Relaxed point defects in Ca2LaTaO6 (P21)

Each is one defect in a periodic cell, named by the atoms that it adds and removes. Nearby atoms may have rearranged, and its site needn't be the most stable one. Unless it was free, the lattice is the bulk crystal's, which may come from another functional.

One interstitial La atom (Ca16La9O48Ta8, charge +3), loosely relaxed in r2SCAN:
81
Lattice="-11.3345 0 -0.0029 -5.6454 5.8894 8.1713 5.6454 5.8894 -8.1713" pbc="T T T"
O -5.961 6.93 -6.484
Ta 1.307 5.846 -6.234
Ta -4.28 5.904 -6.179
O 2.973 4.81 -5.764
O -2.756 4.79 -5.587
O -3.245 7.474 -5.532
O -4.98 5.646 -4.252
O 0.832 5.759 -4.292
La -7.249 6.271 -4.216
La 1.404 3.306 -4.107
La -1.526 6.205 -4.11
La -4.248 3.298 -4.027
O -0.857 8.598 -4.002
O -6.5 8.629 -3.913
O -8.198 4.589 -2.747
O -3.067 7.726 -2.564
O -8.73 7.788 -2.563
O -8.771 1.899 -2.5
O -2.494 4.711 -2.511
O -3.114 1.999 -2.265
Ta -7.22 3.03 -2.051
Ta -1.461 8.767 -2.081
Ta -1.422 3.123 -2.043
Ca -9.909 5.925 -1.973
Ca -4.413 6.007 -2.01
Ta -7.136 8.87 -1.952
O 0.276 3.97 -1.745
O -5.527 4.053 -1.727
O -0.506 7.089 -1.719
O 0.171 9.841 -1.648
O -5.523 9.921 -1.624
O -6.169 1.371 -1.528
O -0.587 1.341 -1.414
O -6.239 7.221 -1.421
O -7.746 3.376 -0.217
O -2.045 8.919 -0.203
O -7.848 9.269 -0.194
Ca -9.977 2.667 -0.096
La -4.588 2.77 -0.075
O -2.041 3.505 -0.119
Ca -1.573 5.845 -0.118
Ca -9.981 8.532 -0.108
Ca -4.363 8.63 -0.051
Ca -7.079 11.529 -0.068
Ca -1.001 10.882 -0.032
O -3.669 0.131 0.102
O -9.324 0.37 0.184
Ca -7.075 5.671 0.161
O -9.297 6.308 0.195
O -3.788 6.286 0.195
Ca -1.961 1.414 0.38
O -5.871 1.117 1.504
O -5.319 4.278 1.527
O -10.872 10.061 1.485
O -10.632 4.091 1.602
O -5.295 10.097 1.589
O -11.701 6.755 1.655
O -6.012 6.964 1.796
Ca -7.216 8.861 1.934
Ca -7.202 2.986 1.977
Ta -9.967 5.914 1.971
Ta -4.351 5.994 2.026
Ca -1.433 8.764 2.015
Ca -12.625 3.342 2.151
O -3.18 1.719 2.336
O -8.288 4.896 2.522
O -2.8 4.854 2.592
O -3.29 7.559 2.638
O -8.993 7.54 2.675
O -10.588 5.631 3.933
O -4.959 5.67 3.981
La -9.846 3.299 4.08
La -4.19 3.285 4.067
La -12.868 6.228 4.12
La -7.22 6.227 4.087
O -12.172 8.585 4.219
O -6.61 8.697 4.243
O -8.136 4.538 5.581
O -13.835 4.625 5.563
Ca -9.957 5.898 6.14
Ca -4.304 5.927 6.186

One interstitial La atom (Ca16La9O48Ta8, charge +2, atomic moments summing to 0.8 μB), loosely relaxed in r2SCAN:
81
Lattice="-11.3345 0 -0.0029 -5.6454 5.8894 8.1713 5.6454 5.8894 -8.1713" pbc="T T T"
O -5.95 6.98 -6.537
Ta -4.304 5.916 -6.196
Ta 1.322 5.865 -6.226
O 2.943 4.794 -5.725
O -2.767 4.8 -5.635
O -3.262 7.486 -5.537
O -4.996 5.643 -4.275
O 0.819 5.749 -4.278
La -7.262 6.266 -4.208
La 1.376 3.296 -4.099
La -1.54 6.157 -4.116
La -4.224 3.305 -4.011
O -0.855 8.564 -3.996
O -6.482 8.602 -3.915
O -8.2 4.587 -2.729
O -3.075 7.729 -2.566
O -8.73 7.769 -2.579
O -8.742 1.876 -2.53
O -2.565 4.715 -2.542
O -3.145 1.995 -2.246
Ta -1.453 8.731 -2.085
Ta -7.222 3.022 -2.039
Ta -1.425 3.13 -2.015
Ca -9.922 5.899 -1.954
Ca -4.422 6.013 -2.018
Ta -7.135 8.867 -1.962
O 0.317 3.901 -1.716
O -5.549 4.071 -1.697
O -0.526 7.046 -1.695
O 0.219 9.78 -1.688
O -5.502 9.888 -1.635
O -0.569 1.18 -1.5
O -6.172 1.372 -1.501
O -6.269 7.199 -1.434
O -7.768 3.37 -0.205
O -2.025 8.919 -0.203
O -7.859 9.277 -0.212
Ca -0.984 10.911 -0.153
Ca -9.983 2.647 -0.052
La -4.558 2.793 -0.06
O -2.116 3.559 -0.062
Ca -1.601 5.823 -0.073
Ca -9.991 8.516 -0.08
Ca -4.339 8.644 -0.033
Ca -7.06 11.53 -0.012
O -3.674 0.139 0.108
O -9.296 0.376 0.178
Ca -7.058 5.66 0.151
O -9.277 6.3 0.209
O -3.817 6.298 0.189
Ca -1.94 1.443 0.266
O -10.894 10.096 1.436
O -5.872 1.132 1.537
O -5.327 4.282 1.546
O -10.646 4.11 1.621
O -5.312 10.128 1.559
O -11.676 6.787 1.665
O -6.015 6.969 1.785
Ca -7.212 8.861 1.927
Ca -7.207 2.998 1.997
Ta -9.946 5.921 1.992
Ta -4.359 6.005 2.03
Ca -1.42 8.807 2.013
Ca -12.64 3.311 2.148
O -3.168 1.703 2.346
O -8.294 4.908 2.586
O -2.791 4.87 2.571
O -3.287 7.575 2.607
O -8.997 7.562 2.674
O -10.595 5.647 3.952
O -4.94 5.68 3.981
La -9.841 3.317 4.089
La -4.197 3.285 4.068
La -12.868 6.251 4.088
La -7.19 6.311 4.176
O -12.155 8.6 4.23
O -6.602 8.75 4.177
O -13.812 4.601 5.513
O -8.105 4.54 5.626
Ca -15.59 5.906 6.181
Ca -9.969 5.899 6.154

One interstitial Ta atom (Ca16La8O48Ta9, charge +5), loosely relaxed in r2SCAN:
81
Lattice="-11.3345 0 -0.0029 -5.6454 5.8894 8.1713 5.6454 5.8894 -8.1713" pbc="T T T"
O -0.627 6.991 -6.542
O -5.974 6.833 -6.428
Ta 1.366 5.987 -6.172
Ta -4.293 5.846 -6.146
O 2.882 4.863 -5.829
O -2.669 4.767 -5.64
O 2.461 7.517 -5.557
O -3.366 7.407 -5.293
O 0.707 5.753 -4.379
La 1.404 3.31 -4.207
O -4.954 5.443 -4.193
La -7.162 6.277 -4.206
La -4.069 3.168 -4.018
La -1.648 6.204 -3.989
O -6.506 8.584 -3.927
O -0.92 8.603 -3.903
O -8.065 4.593 -2.657
O -8.712 7.712 -2.59
O -2.835 1.85 -2.428
O -2.469 4.536 -2.338
O -3.09 7.73 -2.337
Ta -7.222 2.97 -2.237
Ta -1.179 2.936 -2.051
O 0.557 3.84 -2.048
Ca -9.922 5.921 -2.026
Ca -4.424 5.9 -2.029
Ta -7.147 8.779 -1.97
Ta -1.448 8.874 -1.941
O -5.501 9.84 -1.693
O -0.372 1.244 -1.554
O -0.435 7.197 -1.59
O 0.16 9.929 -1.602
O -5.363 3.568 -1.489
O -6.238 7.097 -1.507
O -6.351 1.13 -1.385
O -7.632 3.088 -0.161
O -1.261 3.467 -0.158
Ca -4.323 8.511 -0.157
O -7.859 9.096 -0.205
Ca -3.423 3.729 -0.14
Ca -10.048 8.502 -0.062
O -2.091 9.151 -0.127
Ca -10.109 2.667 -0.017
Ca -1.323 5.883 -0.025
Ca -1.062 11.381 0
Ta -5.768 2.234 0.15
O -3.667 5.999 0.146
Ca -7.221 11.241 0.103
O -9.327 0.407 0.238
O -4.097 1.213 0.197
Ca -7.139 5.617 0.161
O -9.416 6.153 0.162
O -5.329 3.782 1.269
O -5.211 10.3 1.266
O -10.87 10.082 1.457
O -5.855 6.908 1.608
O -11.626 6.815 1.759
O -10.56 4.061 1.881
Ca -7.088 8.81 1.902
Ca -12.602 2.961 2.024
Ta -9.897 5.906 2.021
Ta -4.218 6.008 2.039
Ca -12.689 8.858 1.987
Ca -7.498 3.028 2.262
O -2.766 4.672 2.374
O -8.109 5.071 2.389
O -3.178 7.488 2.539
O -8.898 7.573 2.566
O -4.876 5.572 3.856
O -10.417 5.761 4.045
La -12.747 6.041 4.028
La -4.215 3.204 4.089
La -7.175 6.208 4.142
O -6.478 8.652 4.133
O -12.066 8.498 4.239
La -9.933 3.312 4.295
O -13.804 4.521 5.505
O -14.317 7.722 5.481
O -8.157 4.595 5.644
Ca -15.505 5.876 6.188
Ca -9.899 5.97 6.322

One interstitial Ta atom (Ca16La8O48Ta9, charge +4, atomic moments summing to 0.8 μB), loosely relaxed in r2SCAN:
81
Lattice="-11.3345 0 -0.0029 -5.6454 5.8894 8.1713 5.6454 5.8894 -8.1713" pbc="T T T"
O -5.969 6.841 -6.451
O -0.515 6.955 -6.453
Ta -4.296 5.85 -6.157
Ta 1.353 5.98 -6.175
O 2.906 4.851 -5.821
O -2.672 4.765 -5.644
O 2.471 7.508 -5.527
O -3.365 7.407 -5.3
O 0.74 5.741 -4.326
La 1.426 3.314 -4.212
O -4.958 5.454 -4.212
La -7.176 6.268 -4.209
La -4.094 3.178 -4.016
La -1.611 6.202 -4.016
O -6.492 8.58 -3.919
O -0.936 8.62 -3.904
O -8.098 4.593 -2.705
O -8.715 7.727 -2.562
O -2.855 1.869 -2.426
O -2.453 4.547 -2.362
O -3.089 7.737 -2.344
Ta -7.219 2.998 -2.203
Ta -1.177 2.935 -2.06
O 0.551 3.84 -2.031
Ca -9.917 5.918 -2.02
Ca -4.426 5.913 -2.044
Ta -7.14 8.797 -1.966
Ta -1.45 8.872 -1.939
O -5.489 9.848 -1.677
O -0.384 1.235 -1.555
O -5.403 3.687 -1.556
O -0.434 7.199 -1.584
O 0.155 9.932 -1.597
O -6.234 7.117 -1.483
O -6.328 1.15 -1.399
O -7.67 3.17 -0.2
O -1.284 3.456 -0.164
Ca -3.463 3.681 -0.207
O -7.85 9.133 -0.2
Ca -10.038 8.511 -0.076
Ca -4.331 8.503 -0.136
O -2.103 9.146 -0.128
Ca -10.104 2.672 -0.026
Ca -1.342 5.858 -0.035
Ca -1.123 11.392 0.007
Ta -5.733 2.26 0.133
O -3.672 5.981 0.137
O -9.296 0.421 0.24
O -4.053 1.064 0.227
Ca -7.128 5.597 0.154
O -9.398 6.167 0.169
Ca -7.178 11.278 0.151
O -5.342 3.818 1.278
O -5.207 10.232 1.347
O -10.874 10.087 1.441
O -5.869 6.888 1.611
O -11.631 6.809 1.744
O -10.577 4.063 1.863
Ca -7.09 8.8 1.911
Ca -12.617 2.962 2.023
Ta -9.904 5.903 2.019
Ta -4.229 5.978 2.027
Ca -12.693 8.854 1.982
Ca -7.482 2.99 2.21
O -2.768 4.667 2.394
O -8.132 5.035 2.414
O -3.19 7.47 2.516
O -8.901 7.562 2.58
O -4.88 5.563 3.859
O -10.431 5.757 4.039
La -12.761 6.072 4.038
La -4.219 3.194 4.088
La -7.173 6.2 4.141
O -6.466 8.634 4.135
O -12.08 8.506 4.232
La -9.922 3.318 4.282
O -13.802 4.527 5.495
O -14.314 7.723 5.482
O -8.155 4.603 5.655
Ca -15.503 5.879 6.198
Ca -9.9 5.976 6.321

O in place of one Ca atom (Ca15La8O49Ta8, charge +2, atomic moments summing to 1.7 μB), loosely relaxed in r2SCAN:
80
Lattice="-11.3345 0 -0.0029 -5.6454 5.8894 8.1713 5.6454 5.8894 -8.1713" pbc="T T T"
Ca 4.254 5.703 -7.9
O -0.215 6.994 -6.542
O -5.876 7.001 -6.39
Ta 1.383 5.883 -6.243
Ta -4.255 5.939 -6.139
O 3.03 4.822 -5.755
O -2.659 4.806 -5.684
O 2.453 7.54 -5.584
O -3.19 7.524 -5.466
O 0.807 5.657 -4.339
O -4.853 5.698 -4.158
La -4.161 3.288 -4.104
La -7.189 6.136 -4.13
La -1.425 6.152 -4.05
La 1.482 3.398 -3.859
O -6.605 8.523 -3.863
O -0.867 8.622 -3.947
O -7.988 4.476 -2.676
O -2.504 4.485 -2.657
O -8.738 1.825 -2.399
O -3.098 7.774 -2.373
O -8.854 7.476 -2.329
Ta -1.455 2.865 -1.993
Ta -1.479 9.009 -2.023
Ta -7.03 2.896 -1.948
Ca -4.23 5.816 -1.899
Ta -6.974 8.854 -1.891
O 0.155 3.893 -1.719
O -1.046 7.052 -1.715
O -5.372 9.801 -1.731
O -5.379 3.858 -1.58
O -9.363 6.382 -1.613
O 0.29 9.638 -1.649
O -0.572 1.158 -1.509
O -6.194 7.114 -1.475
O -9.034 6.473 -0.299
Ca -9.949 2.684 -0.175
O -2.123 3.246 -0.208
O -7.716 3.277 -0.184
O -7.704 9.25 -0.167
O -2.096 9.368 -0.231
Ca -1.217 5.455 -0.088
Ca -4.237 8.526 -0.039
O -3.571 0.432 0.148
Ca -4.315 2.654 0.132
Ca -6.886 5.489 0.112
O -9.292 0.379 0.227
O -3.489 6.251 0.236
Ca -9.917 8.704 0.198
Ca -7.052 11.557 0.158
O -11.409 6.992 1.266
O -10.859 4.269 1.355
O -5.203 10.16 1.353
O -5.191 4.235 1.598
O -10.924 10.181 1.622
O -5.849 6.909 1.669
Ca -1.437 8.778 1.944
Ca -7.109 2.965 1.98
Ca -1.412 2.992 1.964
Ta -4.181 5.927 2
Ca -6.992 8.87 1.965
Ta -10.04 5.887 2.084
O -8.318 4.945 2.23
O -8.955 7.565 2.34
O -2.635 4.791 2.581
O -3.209 7.51 2.733
O -10.623 5.616 3.851
La -7.094 6.245 3.946
La -4.214 3.229 4.035
O -4.832 5.602 3.996
La -9.912 3.109 4.106
O -12.092 8.486 4.228
O -6.439 8.549 4.196
La -13.029 6.201 4.253
O -8.197 4.541 5.356
O -8.645 7.648 5.447
O -13.89 4.37 5.582
Ca -9.878 5.927 6.209
Ca -15.663 5.817 6.273
O -11.885 6.995 6.573

O in place of one Ca atom (Ca15La8O49Ta8, charge -2), loosely relaxed in r2SCAN:
80
Lattice="-11.3345 0 -0.0029 -5.6454 5.8894 8.1713 5.6454 5.8894 -8.1713" pbc="T T T"
O -5.93 6.882 -6.543
O -0.241 6.96 -6.54
Ta -4.274 5.875 -6.226
Ta 1.365 5.877 -6.226
O -2.67 4.794 -5.675
O 2.972 4.755 -5.723
O -3.23 7.505 -5.592
O 2.467 7.459 -5.532
O -4.888 5.635 -4.254
O 0.765 5.594 -4.273
La 1.482 3.146 -4.155
La -4.218 3.23 -4.054
La -7.196 6.205 -4.141
La -1.521 6.23 -4.135
O -6.551 8.644 -4.007
O -0.858 8.617 -3.962
O -8.143 4.502 -2.76
O -2.461 4.575 -2.647
O -3.023 1.842 -2.51
O -8.705 7.707 -2.528
O -3.048 7.718 -2.502
Ta -7.111 2.974 -1.969
Ta -1.422 2.955 -1.998
Ca -9.859 5.817 -1.966
Ta -7.121 8.838 -2.004
Ta -1.433 8.812 -1.992
Ca -4.343 5.828 -1.915
O -5.369 3.818 -1.745
O 0.224 3.94 -1.654
O -6.03 7.296 -1.68
O 0.186 9.866 -1.668
O -5.547 9.964 -1.656
O -6.216 1.218 -1.574
O -0.482 7.134 -1.558
O -0.506 1.254 -1.504
O -7.834 3.181 -0.238
O -2.113 3.33 -0.216
Ca -4.344 8.552 -0.223
O -7.825 9.214 -0.228
O -2.097 9.156 -0.196
Ca -10.023 2.606 -0.054
Ca -10.004 8.515 -0.142
Ca -4.312 2.629 -0.049
Ca -1.359 11.442 0.029
Ca -7.002 11.488 0.014
Ca -1.31 5.587 0.056
O -9.257 0.336 0.161
O -3.551 0.388 0.173
O -3.563 6.207 0.175
O -9.452 6.281 0.173
O -5.255 10.171 1.377
O -10.859 4.152 1.502
O -10.835 10.069 1.468
O -6.25 6.324 1.594
O -4.936 3.988 1.699
O -11.615 6.837 1.74
O -5.371 7.538 1.705
Ca -1.432 2.938 1.926
Ca -7.057 3.091 1.863
Ta -9.918 5.863 1.942
Ca -7.169 8.817 1.897
Ta -4.212 5.838 1.954
Ca -1.386 8.8 1.952
O -2.606 4.809 2.482
O -8.424 4.713 2.632
O -8.89 7.473 2.633
O -3.049 7.419 2.678
O -4.88 5.709 3.918
La -4.166 3.259 4.037
O -10.522 5.622 3.973
La -9.873 3.252 4.077
La -12.789 6.196 4.083
La -7.221 6.161 4.077
O -12.109 8.579 4.19
O -6.501 8.571 4.21
O -13.869 4.537 5.486
O -8.149 4.55 5.597
O -14.358 7.73 5.608
Ca -15.585 5.894 6.174
Ca -9.939 5.916 6.201

O in place of one Ca atom (Ca15La8O49Ta8, charge -4), loosely relaxed in r2SCAN:
80
Lattice="-11.3345 0 -0.0029 -5.6454 5.8894 8.1713 5.6454 5.8894 -8.1713" pbc="T T T"
Ta 1.431 5.897 -6.276
Ta -4.244 5.9 -6.177
O 3.157 4.946 -5.798
O -3.281 7.651 -5.663
O -2.608 4.901 -5.594
O 2.429 7.595 -5.533
O 0.954 5.617 -4.376
O -4.983 5.758 -4.272
La -4.118 3.315 -4.08
La -7.379 6.276 -3.982
O -6.552 8.662 -3.952
O -0.77 8.532 -3.911
La -1.248 6.036 -3.699
La 1.435 3.417 -3.588
O -2.699 4.521 -2.647
O -3.141 1.98 -2.505
O -8.009 4.537 -2.521
O -3.062 7.765 -2.475
O -8.74 7.886 -2.468
O -0.303 4.63 -2.089
Ta -6.965 2.906 -1.956
Ta -1.344 2.876 -1.972
Ca -4.303 5.932 -1.99
Ta -7.118 8.938 -1.976
Ta -1.451 8.92 -1.981
O -5.43 9.89 -1.673
O 0.198 9.932 -1.714
O 0.622 2.484 -1.594
O -5.405 4.017 -1.59
O -6.206 7.193 -1.573
O -5.989 1.274 -1.453
O -0.566 7.307 -1.417
Ca -9.979 8.322 -0.411
O -7.628 3.236 -0.151
O -1.999 3.301 -0.203
O -7.768 9.236 -0.181
O -2.172 9.336 -0.212
Ca -4.268 2.674 -0.07
Ca -7.113 5.57 -0.112
Ca -1.163 5.568 -0.082
Ca -4.331 8.531 -0.109
Ca -6.986 11.538 0.038
O -9.182 0.358 0.195
O -3.455 0.467 0.16
O -9.233 6.241 0.21
O -3.488 6.272 0.168
Ca -1.308 11.505 0.164
Ca -9.778 2.695 0.378
O -5.193 10.191 1.309
O -5.772 1.11 1.518
O -11.455 1.15 1.537
O -10.933 4.295 1.544
O -5.872 6.948 1.488
O -10.821 10.149 1.467
O -5.123 4.235 1.571
O -11.549 6.961 1.65
Ta -4.225 5.988 1.94
Ca -7.039 8.886 1.947
Ca -6.981 2.93 2.039
Ca -1.427 2.972 1.952
Ta -9.898 5.95 1.966
Ca -1.413 8.884 1.959
O -8.352 4.745 2.45
O -2.648 4.845 2.532
O -8.807 7.51 2.629
O -3.246 7.591 2.632
O -4.866 5.729 3.919
O -10.486 5.683 3.954
La -12.792 6.244 4.031
La -9.856 3.248 4.079
La -4.158 3.374 4.108
La -7.181 6.207 4.061
O -12.024 8.616 4.222
O -6.521 8.602 4.186
O -8.214 4.477 5.364
O -13.776 4.675 5.587
O -14.056 7.624 5.56
Ca -9.788 5.916 6.218
Ca -4.371 6.134 6.245
O -6.716 6.707 6.35

O in place of one Ca atom (Ca15La8O49Ta8, charge +1, atomic moments summing to 0.9 μB), loosely relaxed in r2SCAN:
80
Lattice="-11.3345 0 -0.0029 -5.6454 5.8894 8.1713 5.6454 5.8894 -8.1713" pbc="T T T"
O -0.191 6.999 -6.58
O -5.886 6.977 -6.41
Ta 1.396 5.882 -6.261
Ta -4.245 5.938 -6.139
O 3.036 4.817 -5.764
O -2.652 4.812 -5.654
O 2.444 7.548 -5.58
O -3.198 7.516 -5.47
O 0.816 5.643 -4.36
O -4.878 5.677 -4.166
La -4.142 3.294 -4.111
La -7.204 6.154 -4.142
La -1.392 6.175 -3.986
O -0.901 8.636 -3.967
La 1.477 3.391 -3.871
O -6.627 8.529 -3.848
O -7.979 4.463 -2.706
O -2.488 4.522 -2.626
O -8.727 1.83 -2.416
O -3.228 7.843 -2.357
O -8.891 7.487 -2.322
Ta -7.024 2.909 -1.959
Ta -1.449 2.868 -1.987
Ta -1.468 8.875 -1.977
Ca -4.247 5.844 -1.912
Ta -7.007 8.855 -1.882
O 0.175 3.887 -1.744
O -0.747 7.105 -1.741
O -5.444 9.85 -1.683
O -5.378 3.872 -1.578
O -9.439 6.407 -1.608
O 0.223 9.763 -1.639
O -0.556 1.183 -1.49
O -6.222 7.12 -1.457
O -9.05 6.441 -0.304
Ca -9.95 2.687 -0.173
O -7.719 3.28 -0.194
O -2.108 3.276 -0.21
Ca -1.157 5.521 -0.193
O -7.767 9.236 -0.16
O -2.086 9.277 -0.184
Ca -4.243 8.522 -0.075
O -3.53 0.425 0.141
Ca -4.301 2.655 0.119
Ca -6.891 5.49 0.126
Ca -10 8.659 0.108
Ca -7.04 11.536 0.146
O -9.273 0.389 0.229
O -3.476 6.242 0.231
Ca -1.354 11.514 0.218
O -10.858 4.283 1.323
O -11.42 6.991 1.303
O -5.207 10.16 1.343
O -5.195 4.235 1.59
O -10.894 10.157 1.603
O -5.837 6.912 1.661
Ca -7.118 2.944 1.969
Ca -1.404 2.999 1.955
Ta -4.175 5.926 1.992
Ca -1.426 8.773 1.976
Ca -7.011 8.857 1.962
Ta -10.04 5.883 2.086
O -8.312 4.937 2.225
O -8.95 7.546 2.364
O -2.656 4.776 2.607
O -3.2 7.497 2.742
O -10.619 5.607 3.855
La -4.244 3.243 4.041
O -4.839 5.613 3.994
La -7.107 6.193 3.989
La -9.871 3.119 4.161
O -12.058 8.46 4.23
O -6.455 8.54 4.199
La -13.018 6.187 4.255
O -8.187 4.54 5.401
O -8.653 7.666 5.48
O -13.917 4.377 5.589
Ca -9.871 5.92 6.212
Ca -15.655 5.841 6.272
O -11.882 7 6.578

O in place of one Ca atom (Ca15La8O49Ta8, charge -1, atomic moments summing to 0.9 μB), loosely relaxed in r2SCAN:
80
Lattice="-11.3345 0 -0.0029 -5.6454 5.8894 8.1713 5.6454 5.8894 -8.1713" pbc="T T T"
O -5.943 6.87 -6.549
O -0.243 6.953 -6.537
Ta -4.283 5.882 -6.228
Ta 1.363 5.872 -6.228
O 2.953 4.744 -5.689
O -2.671 4.806 -5.69
O -3.235 7.511 -5.608
O 2.465 7.462 -5.539
O 0.757 5.623 -4.265
O -4.879 5.655 -4.249
La -4.235 3.246 -4.061
La 1.498 3.201 -4.105
La -7.195 6.197 -4.149
La -1.534 6.222 -4.143
O -6.532 8.617 -4.001
O -0.874 8.608 -3.954
O -8.144 4.513 -2.731
O -2.454 4.57 -2.66
O -8.712 1.847 -2.529
O -3.039 1.851 -2.499
O -8.691 7.697 -2.537
O -3.06 7.732 -2.476
Ta -7.112 2.983 -1.954
Ta -1.424 2.959 -2.006
Ta -7.115 8.835 -2.003
Ta -1.427 8.803 -1.986
Ca -9.845 5.834 -1.938
Ca -4.344 5.837 -1.919
O -5.372 3.829 -1.752
O 0.236 3.933 -1.679
O 0.19 9.863 -1.682
O -5.538 9.96 -1.677
O -6.206 1.225 -1.566
O -0.472 7.135 -1.557
O -6.026 7.31 -1.622
O -0.521 1.239 -1.547
Ca -4.309 8.583 -0.251
O -7.818 3.178 -0.219
O -2.091 3.33 -0.221
O -7.829 9.237 -0.234
O -2.08 9.151 -0.184
Ca -10.002 2.597 -0.071
Ca -4.299 2.598 -0.092
Ca -10.019 8.546 -0.109
Ca -1.267 5.582 0.036
Ca -1.349 11.434 0.011
Ca -7.026 11.506 0.027
O -9.29 0.319 0.145
O -3.545 0.37 0.181
O -3.55 6.21 0.178
O -9.443 6.322 0.189
O -5.249 10.147 1.393
O -10.849 4.163 1.481
O -6.319 6.429 1.524
O -10.85 10.064 1.507
O -4.91 3.986 1.642
O -5.422 7.445 1.617
O -11.618 6.837 1.746
Ca -1.406 2.913 1.92
Ca -7.049 3.087 1.876
Ta -9.918 5.87 1.942
Ca -7.192 8.863 1.912
Ta -4.102 5.744 1.958
Ca -1.416 8.788 1.965
O -2.534 4.816 2.471
O -8.404 4.733 2.631
O -3.125 7.417 2.697
O -8.89 7.478 2.655
O -4.951 5.652 3.824
O -10.508 5.625 3.985
La -9.865 3.247 4.082
La -4.178 3.201 4.072
La -12.76 6.22 4.129
La -7.276 6.167 4.147
O -12.131 8.577 4.196
O -6.487 8.557 4.186
O -13.876 4.537 5.453
O -8.154 4.556 5.63
Ca -4.261 5.89 6.139
Ca -9.948 5.912 6.217

O in place of one Ca atom (Ca15La8O49Ta8, charge -3, atomic moments summing to 0.9 μB), loosely relaxed in r2SCAN:
80
Lattice="-11.3345 0 -0.0029 -5.6454 5.8894 8.1713 5.6454 5.8894 -8.1713" pbc="T T T"
Ta 1.439 5.899 -6.287
Ta -4.241 5.91 -6.162
O 3.144 4.92 -5.79
O -3.289 7.67 -5.659
O -2.603 4.918 -5.578
O 2.431 7.58 -5.533
O 0.952 5.587 -4.381
O -4.978 5.753 -4.262
La -4.148 3.317 -4.092
La -7.383 6.269 -3.976
O -6.544 8.659 -3.951
O -0.773 8.529 -3.912
La 1.458 3.352 -3.738
La -1.212 6.059 -3.712
O -8.054 4.499 -2.574
O -2.666 4.529 -2.644
O -3.108 1.946 -2.53
O -3.075 7.8 -2.467
O -8.737 7.874 -2.478
Ta -6.994 2.916 -1.967
Ta -1.41 2.943 -1.986
O -0.242 4.594 -2.027
Ca -4.302 5.944 -1.992
Ta -7.111 8.924 -1.978
Ta -1.451 8.924 -1.976
O -5.428 9.885 -1.678
O 0.212 9.917 -1.709
O 0.505 2.478 -1.574
O -5.41 4.008 -1.63
O -6.21 7.185 -1.555
O -6.018 1.271 -1.466
O -0.575 7.288 -1.443
Ca -9.972 8.293 -0.43
O -7.629 3.25 -0.157
O -2.043 3.318 -0.205
O -7.777 9.242 -0.192
O -2.155 9.327 -0.205
Ca -4.305 2.669 -0.061
Ca -7.092 5.575 -0.061
Ca -1.182 5.587 -0.05
Ca -4.324 8.544 -0.105
Ca -6.986 11.539 0.047
O -3.446 0.459 0.149
O -9.182 0.371 0.202
O -9.223 6.23 0.21
O -3.507 6.288 0.171
Ca -1.293 11.487 0.195
Ca -9.764 2.698 0.404
O -5.193 10.188 1.319
O -11.456 1.15 1.545
O -5.767 1.113 1.523
O -10.928 4.292 1.545
O -5.89 6.947 1.539
O -10.817 10.156 1.491
O -5.14 4.247 1.555
O -11.549 6.955 1.643
Ca -1.428 2.969 1.95
Ta -4.229 5.982 1.943
Ca -7.063 8.902 1.934
Ca -6.985 2.931 2.042
Ta -9.898 5.951 1.96
Ca -1.399 8.871 1.95
O -8.335 4.762 2.455
O -2.653 4.848 2.523
O -8.82 7.522 2.63
O -3.253 7.604 2.633
O -4.86 5.726 3.929
O -10.484 5.681 3.952
La -12.787 6.233 4.034
La -7.166 6.234 4.023
La -9.857 3.268 4.089
La -4.153 3.357 4.101
O -12.035 8.593 4.212
O -6.511 8.627 4.178
O -8.163 4.541 5.394
O -13.776 4.666 5.578
O -14.101 7.629 5.559
Ca -9.819 5.915 6.212
Ca -15.626 6.043 6.244
O -6.586 6.791 6.406

O in place of one La atom (Ca16La7O49Ta8, charge +1, atomic moments summing to 1.7 μB), loosely relaxed in r2SCAN:
80
Lattice="-11.3345 0 -0.0029 -5.6454 5.8894 8.1713 5.6454 5.8894 -8.1713" pbc="T T T"
O -0.493 6.674 -6.575
Ta -4.32 5.944 -6.352
Ta 1.196 5.999 -6.163
O -3.272 7.576 -5.641
O -2.802 4.761 -5.542
O 3.184 4.877 -5.251
O -4.522 5.584 -4.31
O 0.748 5.64 -4.244
La 1.329 3.101 -4.147
O -7.578 5.393 -4.121
La -4.118 3.162 -4.014
La -1.629 6.263 -4.033
O -0.846 8.591 -3.986
O -6.479 8.723 -3.864
O -8.047 4.728 -3.022
O -8.634 1.917 -2.557
O -2.434 4.603 -2.485
O -3.054 7.756 -2.521
O -3.049 1.885 -2.339
O -8.831 7.918 -2.322
Ta -6.948 2.814 -1.982
Ca -4.352 5.926 -1.972
Ca -9.908 5.952 -2.04
Ta -7.064 8.741 -1.992
Ta -1.439 8.842 -1.971
Ta -1.385 2.968 -1.935
O -5.388 3.928 -1.736
O 0.315 3.938 -1.727
O 0.184 9.898 -1.696
O -0.463 1.25 -1.629
O -0.511 7.142 -1.571
O -5.473 9.889 -1.548
O -6.059 1.282 -1.399
O -6.132 7.191 -1.327
O -7.81 3.484 -0.375
Ca -9.934 8.56 -0.157
O -2.087 9.207 -0.18
Ca -7.061 11.362 -0.245
O -1.93 3.273 -0.108
O -7.755 9.205 -0.144
Ca -1.305 11.493 -0.082
Ca -10.007 2.727 0.006
Ca -4.139 2.709 -0.044
Ca -1.344 5.582 0.04
Ca -4.323 8.53 -0.044
O -9.139 0.404 0.132
O -9.294 6.228 0.149
Ca -7.029 5.659 0.186
O -3.561 6.245 0.169
O -3.55 0.24 0.285
O -11.489 1.099 1.422
O -5.248 4.271 1.405
O -10.903 10.182 1.352
O -10.871 4.206 1.634
O -11.564 6.9 1.649
O -5.843 6.979 1.742
O -4.898 9.955 1.728
Ca -7.078 2.919 1.86
Ta -9.908 5.907 1.949
Ta -4.229 5.878 1.943
Ca -7.068 8.887 1.943
Ca -12.677 8.821 1.956
Ca -1.459 2.779 2.112
O -3.575 1.803 2.428
O -8.264 4.812 2.415
O -2.69 4.728 2.505
O -8.839 7.512 2.587
O -3.135 7.477 2.608
O -4.842 5.681 3.935
O -10.433 5.714 3.966
La -12.79 6.093 3.997
La -7.157 6.181 4.049
La -9.824 3.296 4.056
La -4.182 3.301 4.174
O -12.084 8.531 4.243
O -6.602 8.617 4.224
O -8.105 4.568 5.537
O -13.702 4.683 5.644
Ca -15.54 5.941 6.177
Ca -9.856 5.841 6.269
